Relaxed structures from a DFT study of these cases:
- a Si vacancy with added 3 H near the interface of HfO2/SiO2 on Si0.75Ge0.25(001) strained to Si
- a Si vacancy near the interface of HfO2/SiO2 on Si0.75Ge0.25(001) strained to Si

They can include metastable forms and reference structures, such as a clean host or a free molecule. Learned potentials proposed many of the starting structures, and made any amorphous part.

A periodic cell (Ge22H7Hf33O130Si99, charge +1), relaxed in HSE06:
291
Lattice="10.8885 0 0 0 10.8885 0 1.0626 -0.3853 38.1647" pbc="T T T"
O 2.832 2.775 0.119
Si 4.037 3.868 0.221
O 8.3 8.151 0.166
Si 9.468 9.278 0.198
Si 1.587 1.754 0.33
Si 1.99 7.072 0.283
Si 4.058 9.404 0.274
Si 7.196 6.992 0.399
Si 7.49 1.81 0.488
Si 9.125 3.576 0.492
Ge 2.818 0.067 1.545
Si 0.234 8.147 1.492
Si 8.507 0.06 1.628
Si 5.664 2.785 1.603
Si 3.061 5.519 1.627
Ge 5.572 8.189 1.624
Ge 8.29 5.397 1.736
Ge 0.052 2.761 1.764
Si 4.284 1.39 2.928
Si 9.801 6.801 2.949
Ge 1.543 4.229 2.98
Si 1.502 9.53 2.96
Ge 7.005 9.627 2.953
Si 6.894 4.1 3.125
Si 4.318 6.814 3.102
Si 9.749 1.3 3.168
Ge 2.914 2.749 4.34
Ge 8.388 8.171 4.33
Si 5.6 0.056 4.355
Si 8.326 2.724 4.406
Si 0.188 5.522 4.421
Si 2.891 8.208 4.352
Si 0.242 -0.039 4.459
Si 5.632 5.481 4.503
Si 6.964 1.376 5.733
Si 9.71 4.112 5.745
Si 1.549 6.867 5.742
Si 4.263 9.567 5.732
Si 1.568 1.378 5.783
Si 4.237 4.116 5.767
Si 7.029 6.841 5.801
Si 9.728 9.524 5.761
Si 2.942 0.046 7.139
Ge 8.34 0.014 7.127
Ge 5.597 2.722 7.12
Si 11.064 2.75 7.118
Ge 2.886 5.49 7.145
Si 8.404 5.491 7.146
Si 5.631 8.215 7.116
Ge 11.051 8.157 7.169
Si 4.266 1.379 8.546
Si 9.742 1.365 8.504
Si 1.495 4.112 8.504
Ge 6.981 4.139 8.495
Si 4.301 6.856 8.496
Si 7.005 9.515 8.526
Ge 1.553 9.58 8.535
Si 9.706 6.805 8.596
Si 2.886 2.786 9.83
Si 5.628 -0.01 9.893
Si 11.033 0.023 9.926
Ge 8.36 2.754 9.936
Si 11.079 5.448 9.94
Si 5.634 5.526 9.877
Ge 2.946 8.177 9.945
Si 8.336 8.186 9.945
Si 7.179 1.135 11.18
Si 1.566 1.395 11.152
Si 4.237 4.179 11.166
Si 9.716 4.121 11.31
Si 1.541 6.811 11.318
Si 6.977 6.825 11.294
Si 4.362 9.532 11.302
Si 9.669 9.561 11.342
H 5.127 3.231 11.909
Ge 2.965 0.081 12.528
Ge 11.065 2.653 12.56
Si 2.987 5.517 12.671
Ge 8.356 5.501 12.705
Si 11.077 8.185 12.702
Ge 5.674 8.17 12.764
Si 8.306 -0.01 12.884
H 5.399 1.803 13.538
H 6.299 3.277 13.515
Ge 1.608 4.056 13.874
Si 1.653 9.562 13.883
Si 9.788 1.326 14.093
Si 9.762 6.837 14.11
Si 4.262 1.141 14.219
Si 4.239 6.851 14.181
Si 7.135 4.204 14.301
Ge 7.005 9.489 14.385
Si 0.562 0.149 15.307
Si 2.664 2.488 15.256
Si 10.999 5.216 15.256
Si 8.806 2.987 15.402
Si 3.219 8.655 15.376
Si 5.862 5.783 15.509
Si 5.008 10.252 15.525
O 1.563 1.373 15.707
Si 8.275 7.841 15.664
O 9.956 4.075 15.85
O 7.027 6.838 15.94
H 0.886 5.861 16.334
O 3.044 3.307 16.592
O 8.243 2.186 16.702
O 11.214 10.227 16.708
O 2.422 8.552 16.827
O 5.112 5.421 16.9
H 5.262 10.634 16.94
O 8.931 8.088 17.139
Si 1.281 9.341 17.702
O 6.49 3.548 18.004
Si 2.592 3.377 18.148
Si 7.874 2.724 18.191
O 10.065 5.923 18.157
O 1.079 3.99 18.262
Si 5.329 4.637 18.294
Si 9.795 7.501 18.398
O 11.212 8.272 18.432
O 2.671 1.893 18.743
O 9.227 3.499 18.67
O 3.844 4.196 18.797
Si 10.514 4.507 18.836
O 2.014 10.256 18.807
O 7.445 1.518 19.143
O 5.97 5.545 19.461
Si 2.077 0.737 19.687
O 8.997 7.726 19.808
O 0.564 1.218 20.039
O 6.659 10.073 20.135
Si 7.526 0.541 20.421
O 10.721 4.755 20.399
O 9.121 0.253 20.588
O 2.937 0.564 21.029
Si 6.386 5.18 20.988
Si 10.387 1.014 21.213
O 7.822 4.518 21.26
Si 9.189 7.979 21.406
Hf 5.992 8.797 21.471
O 5.273 4.158 21.604
O 6.38 6.657 21.67
O 7.074 1.196 21.811
O 3.242 5.753 21.834
O 10.359 8.936 21.765
O 10.038 2.405 22.042
Hf 9.708 4.453 22.009
O 4.15 8.22 22.03
O 9.308 6.568 22.247
O 7.848 8.56 22.216
O 2.853 3.138 22.333
O 1.555 7.702 22.309
Si 3.88 4.365 22.363
O 11.03 0.266 22.497
Si 3.014 7.185 22.533
O 5.401 10.259 22.745
Hf 3.14 1.029 22.948
O 11.274 4.798 23.318
Hf 0.696 9.226 23.292
O 2.589 9.952 23.445
Hf 7.571 6.635 23.505
Hf 6.577 0.84 23.701
O 4.892 1.935 23.744
O 1.581 1.812 23.88
O 3.833 4.597 24.015
O 6.466 5.007 23.99
Hf 10.433 1.534 24.114
O 8.851 4.859 24.112
O 8.405 1.983 24.163
O 3.346 7.21 24.205
O 5.872 7.607 24.211
Hf 1.839 3.822 24.344
Hf 4.436 9.191 24.298
O 11.459 7.821 24.822
Hf 10.421 6.027 24.9
O 10.635 10.605 24.897
O 8.726 7.437 24.953
O 6.214 10.148 25.062
O 3.707 0.326 25.226
Hf 7.494 3.603 25.181
Hf 5.035 5.913 25.155
O 11.001 3.055 25.421
O 1.371 5.476 25.623
O 6.574 1.67 25.695
Hf 4.534 2.185 25.875
O 2.709 2.998 26.056
O 5.579 4.002 26.094
Hf 2.15 7.309 26.175
O 3.702 8.768 26.192
O 6.693 6.26 26.49
O 3.749 6.021 26.672
O 8.604 9.759 26.687
O 9.782 5.987 26.773
Hf 6.821 -0.256 26.924
O 1.451 0.765 27.02
Hf 8.296 7.574 26.952
O 1.274 9.112 27.035
Hf 10.521 10.421 26.952
O 7.98 3.746 27.075
Hf 3.012 10.464 27.074
O 9.924 1.449 27.206
Hf 0.93 2.703 27.323
O 4.686 0.888 27.51
O 6.502 8.809 27.726
Hf 6.505 4.91 28.06
O 1.934 6.891 28.23
O 9.969 7.923 28.188
O 7.255 1.129 28.349
O 10.381 3.904 28.366
Hf 8.867 2.489 28.542
O 2.236 3.773 28.483
O 4.902 3.668 28.628
Hf 3.371 5.458 28.653
O 8.018 6.164 28.71
Hf 9.95 5.847 28.911
O 5.21 6.385 29.009
O 2.764 9.707 29.033
O 10.616 10.319 29.031
Hf 0.826 8.501 29.136
Hf 5.589 1.873 29.362
O 0.914 1.857 29.522
O 7.29 3.455 29.571
Hf 5.764 8.321 29.553
O 5.396 10.469 29.807
O 3.726 1.497 30.063
O 11.059 6.927 30.278
O 9.259 1.861 30.433
Hf 2.349 2.958 30.363
O 2.886 5.095 30.538
O 7.376 8.207 30.538
Hf 10.886 0.474 30.743
Hf 3.603 10.354 30.68
O 9.535 4.637 30.916
O 0.899 9.348 31.044
O 4.406 8.47 31.058
O 5.85 2.481 31.406
Hf 7.922 3.227 31.557
O 1.941 0.836 31.764
O 1.058 3.675 31.825
Si 10.579 4.483 32.127
Si 7.709 8.4 32.102
O 3.504 3.376 32.223
O 7.07 4.911 32.246
Hf 11.155 7.851 32.294
O 9.875 0.085 32.44
O 2.393 7.203 32.422
O 9.167 7.838 32.367
O 7.46 9.943 32.486
Hf 2.511 5.177 32.611
Si 4.824 2.587 32.669
O 7.811 1.699 32.804
O 11.236 5.799 32.777
O 6.502 7.58 32.916
O 3.213 9.83 32.862
Si 8.408 0.237 33.085
Si 2.74 0.463 33.149
O 4.246 1.112 33.051
O 4.728 5.941 33.104
Hf 4.054 7.943 33.116
O 9.77 3.573 33.238
Si 6.375 5.931 33.247
O 5.422 3.302 34.009
O 11.19 8.7 34.094
O 1.916 0.772 34.467
O 2.432 5.189 34.578
O 8.262 0.053 34.711
O 7.183 5.834 34.663
Si 9.979 3.42 34.89
O 3.419 7.6 34.98
O 11.503 2.872 35.244
O 8.796 2.487 35.437
O 9.625 4.892 35.441
O 9.263 7.448 35.416
O 3.481 2.518 35.506
Si 5.104 2.777 35.528
Si 10.758 8.122 35.52
Si 1.949 1.944 35.59
Si 8.484 6.046 35.615
Si 2.441 6.441 35.59
Si 7.801 1.228 35.71
O 6.192 1.558 35.671
O 11.829 6.976 35.901
O 5.431 3.768 36.789
O 10.802 9.197 36.775
O 1.856 1.25 37.054
O 2.847 5.865 37.066
O 7.863 5.981 37.119
O 8.105 0.768 37.223
H 5.774 9.595 37.237
H 10.69 3.636 37.346
O 3.996 7.932 37.983

A periodic cell (Ge22H7Hf33O130Si99, net moment 1 μB), relaxed in HSE06:
291
Lattice="10.8885 0 0 0 10.8885 0 1.0626 -0.3853 38.1647" pbc="T T T"
O 2.838 2.764 0.097
O 8.308 8.139 0.147
Si 4.041 3.859 0.228
Si 9.473 9.27 0.207
Si 1.594 1.745 0.336
Si 1.996 7.066 0.294
Si 4.064 9.394 0.283
Si 7.201 6.986 0.409
Si 7.495 1.802 0.497
Si 9.13 3.567 0.499
Si 0.241 8.14 1.5
Ge 2.824 0.058 1.551
Si 8.51 0.051 1.636
Si 5.669 2.776 1.608
Si 3.065 5.51 1.633
Ge 5.58 8.183 1.633
Ge 8.297 5.391 1.74
Ge 0.06 2.753 1.768
Si 4.293 1.381 2.936
Ge 1.551 4.218 2.99
Si 9.807 6.794 2.958
Si 1.51 9.522 2.969
Ge 7.013 9.618 2.968
Si 6.902 4.09 3.129
Si 4.327 6.804 3.108
Si 9.758 1.291 3.175
Ge 2.926 2.741 4.347
Ge 8.399 8.164 4.34
Si 5.609 0.051 4.366
Si 8.333 2.714 4.414
Si 0.196 5.512 4.428
Si 2.902 8.2 4.359
Si 5.641 5.469 4.507
Si 0.25 10.841 4.466
Si 6.973 1.369 5.748
Si 1.558 6.859 5.748
Si 4.274 9.558 5.743
Si 1.582 1.369 5.787
Si 4.25 4.107 5.778
Si 9.719 4.1 5.755
Si 7.036 6.827 5.804
Si 9.735 9.522 5.773
Si 2.955 0.041 7.148
Ge 8.354 0.009 7.139
Ge 5.605 2.718 7.134
Si 11.076 2.733 7.121
Si 5.65 8.205 7.119
Ge 2.897 5.485 7.151
Si 8.408 5.48 7.154
Ge 11.062 8.151 7.171
Si 9.744 1.38 8.519
Si 1.5 4.106 8.506
Ge 6.999 4.128 8.517
Si 4.31 6.855 8.502
Si 6.996 9.521 8.534
Ge 1.558 9.578 8.541
Si 4.28 1.364 8.564
Si 9.71 6.804 8.598
Si 2.895 2.785 9.832
Si 5.676 0.007 9.901
Si 11.032 0.013 9.924
Ge 8.355 2.714 9.939
Si 11.084 5.445 9.938
Si 5.638 5.519 9.877
Ge 2.956 8.18 9.947
Si 8.348 8.193 9.941
Si 1.567 1.393 11.147
Si 4.231 4.187 11.179
Si 7.037 1.275 11.305
Si 9.707 4.111 11.287
Si 1.549 6.809 11.318
Si 6.982 6.83 11.285
Si 4.379 9.55 11.284
Si 9.681 9.551 11.361
H 5.096 3.254 11.951
Ge 2.978 0.087 12.521
Ge 11.058 2.651 12.551
Si 2.984 5.523 12.664
Ge 8.366 5.503 12.689
Si 11.089 8.18 12.69
Si 8.31 -0.008 12.812
Ge 5.68 8.18 12.754
H 6.298 3.29 13.51
H 5.379 1.853 13.585
Ge 1.603 4.055 13.863
Si 1.656 9.573 13.877
Si 9.767 1.315 14.072
Si 9.764 6.841 14.102
Si 4.25 1.15 14.232
Si 4.241 6.861 14.17
Si 7.138 4.218 14.29
Ge 7.025 9.516 14.358
Si 10.992 5.214 15.241
Si 0.548 0.159 15.292
Si 2.643 2.484 15.252
Si 8.806 2.988 15.381
Si 3.225 8.667 15.362
Si 5.867 5.798 15.493
Si 5.022 10.251 15.509
Si 8.269 7.857 15.644
O 1.531 1.388 15.731
O 9.955 4.072 15.856
O 7.024 6.854 15.948
H 0.876 5.852 16.328
O 3.037 3.31 16.589
O 8.242 2.197 16.696
O 11.204 10.227 16.699
O 2.429 8.562 16.825
O 5.121 5.424 16.892
H 5.27 10.622 16.931
O 8.927 8.097 17.133
Si 1.279 9.345 17.681
O 6.489 3.55 18.029
Si 2.592 3.385 18.139
Si 7.878 2.728 18.178
O 10.059 5.93 18.163
O 1.08 3.996 18.272
Si 5.327 4.644 18.282
Si 9.793 7.513 18.38
O 11.213 8.279 18.429
O 9.226 3.502 18.68
O 2.673 1.907 18.754
O 3.844 4.204 18.794
Si 10.511 4.513 18.825
O 2.002 10.262 18.802
O 7.46 1.519 19.139
O 5.961 5.554 19.46
Si 2.069 0.741 19.672
O 9.002 7.735 19.804
O 0.558 1.225 20.037
O 6.658 10.079 20.136
Si 7.526 0.548 20.415
O 10.717 4.759 20.396
O 9.117 0.25 20.608
O 2.923 0.565 21.025
Si 6.377 5.181 20.98
Si 10.388 1.016 21.211
O 7.814 4.526 21.269
Si 9.187 7.98 21.398
Hf 5.99 8.795 21.457
O 5.268 4.159 21.604
O 6.367 6.656 21.673
O 7.064 1.206 21.805
O 3.238 5.758 21.835
O 10.347 8.939 21.782
O 10.038 2.406 22.047
Hf 9.707 4.457 21.996
O 4.149 8.224 22.045
O 9.308 6.57 22.247
O 7.84 8.555 22.21
O 2.844 3.143 22.332
O 1.552 7.706 22.312
Si 3.875 4.367 22.359
O 11.039 0.272 22.495
Si 3.01 7.188 22.535
O 5.407 10.254 22.741
Hf 3.13 1.031 22.935
O 11.269 4.799 23.318
Hf 0.694 9.232 23.294
O 2.59 9.956 23.447
Hf 7.567 6.63 23.496
Hf 6.573 0.841 23.691
O 4.883 1.93 23.737
O 1.58 1.814 23.883
O 3.83 4.597 24.013
O 6.461 5.003 23.992
Hf 10.431 1.538 24.108
O 8.846 4.86 24.115
O 8.402 1.981 24.163
O 3.34 7.208 24.208
O 5.87 7.602 24.217
Hf 1.835 3.824 24.342
Hf 4.437 9.189 24.291
O 11.455 7.824 24.824
Hf 10.416 6.03 24.894
O 10.632 10.608 24.896
O 8.719 7.436 24.951
O 6.213 10.148 25.058
O 3.706 0.324 25.232
Hf 7.491 3.602 25.179
Hf 5.032 5.911 25.155
O 10.998 3.055 25.421
O 1.366 5.478 25.621
O 6.569 1.671 25.69
Hf 4.529 2.182 25.869
O 2.707 3 26.056
O 5.576 4 26.096
Hf 2.148 7.31 26.173
O 3.7 8.768 26.19
O 6.69 6.26 26.493
O 3.745 6.019 26.672
O 8.602 9.76 26.685
O 9.78 5.99 26.77
Hf 6.819 -0.253 26.919
Hf 8.293 7.573 26.948
O 1.451 0.765 27.019
O 1.273 9.113 27.035
Hf 10.521 10.421 26.95
O 7.978 3.746 27.074
Hf 3.013 10.463 27.074
O 9.923 1.448 27.207
Hf 0.929 2.702 27.323
O 4.686 0.891 27.51
O 6.498 8.814 27.724
Hf 6.503 4.91 28.061
O 1.935 6.893 28.23
O 9.966 7.925 28.185
O 7.254 1.131 28.345
O 10.379 3.905 28.363
Hf 8.866 2.49 28.542
O 2.234 3.776 28.482
O 4.9 3.673 28.632
Hf 3.371 5.459 28.655
O 8.017 6.164 28.709
Hf 9.95 5.848 28.909
O 5.209 6.388 29.008
O 2.764 9.708 29.036
O 10.615 10.319 29.03
Hf 0.824 8.501 29.138
Hf 5.588 1.873 29.363
O 0.914 1.858 29.519
O 7.29 3.456 29.571
Hf 5.761 8.325 29.553
O 5.398 10.474 29.809
O 3.724 1.498 30.058
O 11.059 6.925 30.273
O 9.261 1.861 30.43
Hf 2.349 2.96 30.363
O 2.887 5.095 30.537
O 7.373 8.206 30.535
Hf 10.886 0.474 30.743
Hf 3.604 10.357 30.684
O 9.536 4.637 30.914
O 0.894 9.347 31.044
O 4.406 8.473 31.057
O 5.848 2.483 31.404
Hf 7.922 3.228 31.56
O 1.94 0.834 31.76
O 1.057 3.674 31.823
Si 10.577 4.482 32.127
Si 7.709 8.397 32.1
O 3.503 3.375 32.221
O 7.067 4.911 32.243
Hf 11.156 7.851 32.301
O 9.874 0.085 32.436
O 2.393 7.201 32.42
O 9.167 7.834 32.358
O 7.461 9.94 32.481
Hf 2.511 5.175 32.617
Si 4.823 2.586 32.671
O 7.808 1.694 32.793
O 11.236 5.798 32.775
O 6.502 7.579 32.914
O 3.208 9.828 32.86
O 4.245 1.106 33.036
Si 8.406 0.235 33.085
Si 2.737 0.461 33.149
O 4.728 5.941 33.103
Hf 4.051 7.941 33.122
O 9.767 3.572 33.234
Si 6.375 5.929 33.25
O 5.423 3.297 34.008
O 11.182 8.702 34.093
O 1.914 0.771 34.464
O 2.436 5.189 34.577
O 8.259 0.052 34.707
O 7.184 5.832 34.662
Si 9.978 3.417 34.893
O 3.415 7.598 34.977
O 11.504 2.869 35.234
O 8.791 2.483 35.423
O 9.623 4.891 35.434
O 9.26 7.446 35.406
O 3.481 2.515 35.49
Si 5.104 2.774 35.534
Si 10.754 8.122 35.526
Si 1.949 1.94 35.594
Si 8.483 6.045 35.623
Si 2.439 6.438 35.598
Si 7.801 1.224 35.716
O 6.191 1.551 35.663
O 11.823 6.968 35.883
O 5.434 3.765 36.787
O 10.807 9.192 36.776
O 1.86 1.245 37.052
O 2.843 5.865 37.068
O 7.864 5.979 37.12
O 8.112 0.765 37.222
H 5.779 9.582 37.243
H 10.685 3.615 37.344
O 4.008 7.918 37.977

A periodic cell (Ge22H7Hf33O130Si99, charge -1), relaxed in HSE06:
291
Lattice="10.8885 0 0 0 10.8885 0 1.0626 -0.3853 38.1647" pbc="T T T"
O 2.841 2.761 0.081
O 8.312 8.133 0.131
Si 4.043 3.858 0.234
Si 9.474 9.267 0.212
Si 1.598 1.743 0.342
Si 1.998 7.067 0.301
Si 4.066 9.391 0.289
Si 7.204 6.985 0.414
Si 7.496 1.799 0.505
Si 9.132 3.563 0.503
Si 0.243 8.14 1.506
Si 8.511 0.047 1.641
Ge 2.829 0.056 1.557
Si 5.671 2.775 1.613
Si 3.065 5.508 1.638
Ge 5.584 8.182 1.639
Ge 8.3 5.389 1.743
Ge 0.064 2.753 1.771
Si 4.297 1.381 2.944
Ge 1.554 4.215 3
Si 9.81 6.791 2.965
Si 1.514 9.521 2.976
Ge 7.017 9.615 2.978
Si 6.905 4.088 3.135
Si 4.33 6.802 3.114
Si 9.762 1.288 3.178
Si 5.614 0.05 4.375
Ge 2.933 2.741 4.356
Si 8.337 2.711 4.42
Si 0.198 5.511 4.436
Si 2.906 8.2 4.368
Ge 8.403 8.159 4.35
Si 5.643 5.467 4.513
Si 0.255 10.841 4.472
Si 1.59 1.368 5.793
Si 6.979 1.368 5.758
Si 4.252 4.111 5.791
Si 9.721 4.098 5.765
Si 7.036 6.823 5.813
Si 1.561 6.859 5.757
Si 9.741 9.519 5.779
Si 4.278 9.559 5.755
Ge 8.363 0.004 7.144
Si 0.202 2.735 7.126
Ge 5.608 2.718 7.143
Si 5.652 8.2 7.13
Si 2.961 0.045 7.161
Ge 2.899 5.491 7.167
Si 8.405 5.474 7.164
Ge 11.068 8.151 7.18
Si 9.77 1.372 8.516
Si 1.508 4.107 8.523
Ge 7 4.12 8.536
Si 4.311 6.861 8.526
Si 7.003 9.511 8.538
Si 4.286 1.37 8.581
Si 9.714 6.799 8.602
Ge 1.57 9.574 8.553
Si 5.679 -0.014 9.895
Si 11.052 0.011 9.935
Ge 8.386 2.695 9.918
Si 2.9 2.79 9.857
Si 5.632 5.513 9.897
Si 8.356 8.185 9.948
Si 11.083 5.45 9.952
Ge 2.962 8.193 9.98
Si 1.585 1.384 11.169
Si 4.187 4.237 11.217
Si 7.077 1.244 11.289
Si 9.702 4.106 11.289
Si 1.525 6.834 11.336
Si 6.973 6.835 11.289
Si 4.36 9.593 11.321
Si 9.696 9.543 11.366
H 6.198 2.111 12.091
H 4.968 3.353 12.109
Ge 3.045 0.194 12.607
Ge 11.068 2.662 12.551
Ge 8.325 5.47 12.688
Si 2.937 5.56 12.686
Si 11.083 8.197 12.71
Si 8.331 -0.039 12.807
Ge 5.679 8.197 12.756
H 6.141 3.174 13.719
Ge 1.627 4.025 13.894
Si 1.669 9.614 13.861
Si 9.766 1.317 14.06
Si 4.468 1.419 14.111
Si 9.739 6.825 14.087
Si 4.231 6.89 14.174
Si 7.081 4.186 14.291
Ge 6.998 9.545 14.37
Si 2.699 2.396 15.233
Si 10.981 5.199 15.221
Si 0.55 0.175 15.294
Si 3.25 8.735 15.341
Si 8.787 2.992 15.363
Si 4.978 10.416 15.416
Si 5.861 5.806 15.483
Si 8.25 7.865 15.626
O 1.491 1.416 15.778
O 9.933 4.072 15.858
O 7.009 6.865 15.958
H 0.84 5.86 16.315
O 3.061 3.273 16.574
O 8.236 2.195 16.69
O 11.189 10.225 16.697
O 2.457 8.606 16.819
O 5.117 5.429 16.891
H 5.279 10.693 16.855
O 8.926 8.09 17.123
Si 1.28 9.348 17.658
Si 2.597 3.369 18.102
O 6.488 3.55 18.052
Si 7.877 2.726 18.163
O 10.054 5.922 18.172
O 1.082 3.982 18.256
Si 5.315 4.641 18.267
Si 9.801 7.51 18.355
O 11.226 8.264 18.41
O 9.224 3.492 18.689
O 2.674 1.906 18.765
O 3.835 4.198 18.788
Si 10.516 4.498 18.801
O 1.974 10.256 18.817
O 7.469 1.517 19.138
O 5.941 5.552 19.461
Si 2.057 0.741 19.66
O 9.018 7.737 19.797
O 11.438 1.238 20.042
O 6.658 10.08 20.14
Si 7.523 0.552 20.409
O 10.724 4.737 20.383
O 9.11 0.244 20.631
O 2.906 0.563 21.026
Si 6.365 5.173 20.97
Si 10.385 1.016 21.212
O 7.806 4.533 21.28
Si 9.188 7.974 21.387
Hf 5.989 8.784 21.439
O 5.263 4.149 21.61
O 6.349 6.645 21.676
O 7.053 1.211 21.801
O 3.235 5.757 21.838
O 10.334 8.94 21.803
Hf 9.71 4.456 21.971
O 10.031 2.402 22.059
O 4.147 8.225 22.067
O 9.313 6.565 22.245
O 7.832 8.536 22.197
O 2.831 3.146 22.337
O 1.549 7.705 22.317
Si 3.869 4.364 22.357
O 11.047 0.274 22.496
Si 3.006 7.185 22.539
O 5.418 10.239 22.735
Hf 3.115 1.03 22.921
O 11.263 4.797 23.316
Hf 0.691 9.234 23.296
Hf 7.562 6.614 23.48
O 2.59 9.956 23.452
Hf 6.565 0.838 23.679
O 4.872 1.92 23.731
O 1.575 1.815 23.89
O 3.826 4.591 24.014
O 6.454 4.992 23.996
Hf 10.426 1.54 24.103
O 8.84 4.856 24.119
O 8.395 1.973 24.167
O 3.333 7.199 24.213
O 5.868 7.589 24.223
Hf 1.829 3.823 24.338
Hf 4.439 9.179 24.281
O 11.448 7.825 24.826
Hf 10.409 6.029 24.884
O 8.708 7.429 24.943
O 10.627 10.609 24.896
O 6.208 10.143 25.055
O 3.703 0.322 25.242
Hf 7.489 3.597 25.177
Hf 5.028 5.905 25.156
O 10.991 3.053 25.423
O 1.358 5.477 25.619
O 6.559 1.666 25.686
Hf 4.522 2.176 25.861
O 2.701 3 26.057
O 5.573 3.996 26.104
Hf 2.143 7.308 26.17
O 3.696 8.763 26.186
O 6.683 6.259 26.499
O 3.739 6.014 26.673
O 8.599 9.757 26.682
O 9.773 5.99 26.765
Hf 6.816 -0.252 26.91
Hf 8.288 7.568 26.939
Hf 10.518 10.418 26.947
O 1.448 0.762 27.022
O 1.27 9.112 27.035
O 7.974 3.743 27.074
Hf 3.012 10.46 27.07
O 9.92 1.445 27.209
Hf 0.927 2.7 27.318
O 4.682 0.894 27.513
O 6.491 8.818 27.723
Hf 6.499 4.906 28.06
O 1.93 6.892 28.229
O 9.963 7.924 28.181
O 7.251 1.13 28.342
O 10.376 3.904 28.36
Hf 8.863 2.489 28.54
O 2.229 3.776 28.481
O 4.895 3.676 28.642
Hf 3.367 5.459 28.654
O 8.015 6.161 28.708
Hf 9.947 5.848 28.903
O 5.205 6.39 29.009
O 2.763 9.704 29.037
O 10.611 10.317 29.03
Hf 0.821 8.499 29.136
Hf 5.584 1.871 29.361
O 0.912 1.857 29.521
Hf 5.757 8.326 29.55
O 7.288 3.453 29.571
O 5.395 10.477 29.813
O 3.719 1.498 30.058
O 11.054 6.924 30.27
O 9.258 1.859 30.428
Hf 2.347 2.96 30.362
O 2.882 5.095 30.537
O 7.369 8.206 30.532
Hf 10.883 0.473 30.741
Hf 3.6 10.357 30.685
O 9.534 4.634 30.913
O 0.891 9.344 31.044
O 4.405 8.473 31.056
O 5.844 2.483 31.403
Hf 7.92 3.227 31.559
O 1.937 0.83 31.76
O 1.055 3.671 31.823
Si 10.574 4.479 32.127
Si 7.707 8.395 32.097
O 3.501 3.374 32.22
O 7.065 4.911 32.24
Hf 11.154 7.85 32.303
O 9.871 0.084 32.435
O 2.391 7.199 32.418
O 9.165 7.832 32.352
O 7.461 9.938 32.48
Hf 2.508 5.173 32.619
Si 4.821 2.585 32.672
O 7.805 1.69 32.787
O 11.234 5.796 32.772
O 6.501 7.577 32.912
O 3.205 9.826 32.859
O 4.242 1.103 33.031
Si 8.404 0.234 33.086
O 4.727 5.94 33.101
Hf 4.049 7.939 33.123
Si 2.734 0.459 33.15
O 9.764 3.57 33.233
Si 6.375 5.927 33.251
O 5.422 3.295 34.008
O 11.177 8.702 34.091
O 1.912 0.769 34.464
O 2.439 5.191 34.576
O 8.255 0.051 34.706
O 7.184 5.831 34.66
Si 9.977 3.415 34.895
O 3.413 7.597 34.973
O 11.504 2.867 35.228
O 8.787 2.481 35.416
O 9.622 4.891 35.43
O 9.258 7.445 35.398
O 3.479 2.515 35.48
Si 5.104 2.774 35.538
Si 10.75 8.122 35.527
Si 1.949 1.938 35.598
Si 8.481 6.045 35.627
Si 2.438 6.437 35.602
Si 7.799 1.222 35.721
O 6.189 1.548 35.658
O 11.82 6.964 35.87
O 5.436 3.765 36.785
O 10.809 9.19 36.775
O 1.863 1.242 37.051
O 2.841 5.868 37.068
O 7.863 5.979 37.12
O 8.114 0.765 37.222
H 5.779 9.578 37.244
H 10.677 3.603 37.341
O 4.012 7.915 37.973
